Relaxed surfaces of AlAs (P42/mnm)

Miller indices refer to the conventional cell with roughly a = 6.9 Å, c = 4.0 Å. A slab's termination, or an adsorbate's site, needn't be the most stable one. Unless it was free, the lattice is the bulk crystal's, which may come from another functional.

A (100) slab (8 Al and 8 As atoms), relaxed in r2SCAN+rVV10:
16
Lattice="4.0296 0 0 0 6.8713 0 0 0 25.297" pbc="T T F"
As 2.015 1.392 6.939
Al 2.015 6.025 7.648
As 0 4.702 7.868
Al 0 2.155 8.083
Al 0 4.635 10.368
As 0 2.198 10.578
As 2.015 5.649 11.293
Al 2.015 1.238 11.526
Al 2.015 5.633 13.771
As 2.015 1.223 14.004
As 0 4.674 14.719
Al 0 2.236 14.929
Al 0 4.716 17.214
As 0 2.169 17.429
Al 2.015 0.846 17.649
As 2.015 5.479 18.358

A (301) slab (24 Al and 24 As atoms), relaxed in r2SCAN+rVV10:
48
Lattice="6.8713 0 0 0 13.9052 0 0 0 24.1211" pbc="T T F"
As 2.118 5.813 6.804
As 1.317 12.765 6.804
As 4.664 1.298 6.995
As 5.643 8.251 6.995
Al 4.365 6.302 7.499
Al 5.942 13.254 7.499
Al 2.418 0.782 7.687
Al 1.017 7.735 7.687
As 1.249 2.491 8.938
As 2.187 9.443 8.938
Al 5.628 2.367 8.966
Al 2.248 4.726 9.012
Al 4.678 9.32 8.966
Al 1.187 11.678 9.012
As 4.727 4.639 9.25
As 5.58 11.592 9.25
As 1.281 6.007 10.882
As 2.154 12.959 10.882
Al 1.159 1.288 11.107
Al 5.686 5.929 11.086
Al 2.277 8.241 11.107
Al 4.621 12.881 11.086
As 5.567 1.219 11.178
As 4.74 8.172 11.178
As 2.131 2.554 12.943
As 1.305 9.506 12.943
Al 4.594 2.484 13.014
Al 1.185 4.797 13.035
Al 5.713 9.437 13.014
Al 2.251 11.749 13.035
As 5.59 4.719 13.239
As 4.717 11.671 13.239
As 2.145 6.086 14.871
As 1.291 13.039 14.871
Al 4.623 6 15.109
Al 5.684 12.952 15.109
As 4.685 1.282 15.183
Al 2.193 1.406 15.155
As 5.622 8.235 15.183
Al 1.243 8.358 15.155
Al 5.854 2.99 16.434
Al 4.453 9.943 16.434
Al 2.506 4.424 16.623
Al 0.929 11.376 16.623
As 1.228 2.474 17.126
As 2.207 9.427 17.126
As 4.753 4.912 17.317
As 5.554 11.865 17.317

A (201) slab (16 Al and 16 As atoms), relaxed in r2SCAN+rVV10:
32
Lattice="6.8713 0 0 0 10.5908 0 0 0 23.7205" pbc="T T F"
As 1.33 8.376 6.797
As 4.666 0.169 7.442
Al 5.971 8.773 7.576
As 2.04 4.591 8.042
Al 2.421 10.104 8.02
Al 4.263 4.878 8.749
Al 1.299 6.809 8.723
As 5.663 6.813 8.999
As 1.245 0.983 9.537
Al 5.623 0.848 9.581
Al 2.218 3.175 10.056
As 4.71 3.033 10.253
As 2.173 7.825 10.809
Al 4.64 7.737 11.042
Al 1.172 9.983 11.436
As 5.583 9.921 11.561
As 1.288 4.019 12.159
Al 5.699 3.957 12.285
Al 2.231 6.203 12.678
As 4.698 6.115 12.912
As 2.161 0.316 13.467
Al 4.653 0.175 13.664
Al 1.248 2.501 14.139
As 5.626 2.366 14.183
As 1.208 7.127 14.722
Al 5.573 7.131 14.997
Al 2.608 9.062 14.971
Al 4.45 3.836 15.701
As 4.831 9.349 15.678
Al 0.9 5.167 16.144
As 2.206 3.181 16.279
As 5.541 5.565 16.923

A (110) slab (12 Al and 12 As atoms), relaxed in r2SCAN+rVV10:
24
Lattice="4.0296 0 0 0 9.7174 0 0 0 28.4962" pbc="T T F"
As 2.015 2.765 7.117
Al 0 1.561 7.828
As 0 9.089 8.694
Al 2.015 4.121 9.029
As 0 4.968 10.039
Al 2.015 9.437 10.028
As 2.015 1.75 11.58
Al 0 3.117 11.786
Al 0 6.48 12.038
As 2.015 7.828 11.967
Al 2.015 0.093 13.419
As 0 4.661 13.707
As 0 0.198 14.789
Al 2.015 4.766 15.077
As 2.015 6.748 16.529
Al 0 8.096 16.458
Al 0 1.742 16.71
As 2.015 3.109 16.917
Al 2.015 5.139 18.468
As 0 9.608 18.457
Al 2.015 0.737 19.467
As 0 5.487 19.802
Al 0 3.298 20.668
As 2.015 2.094 21.38
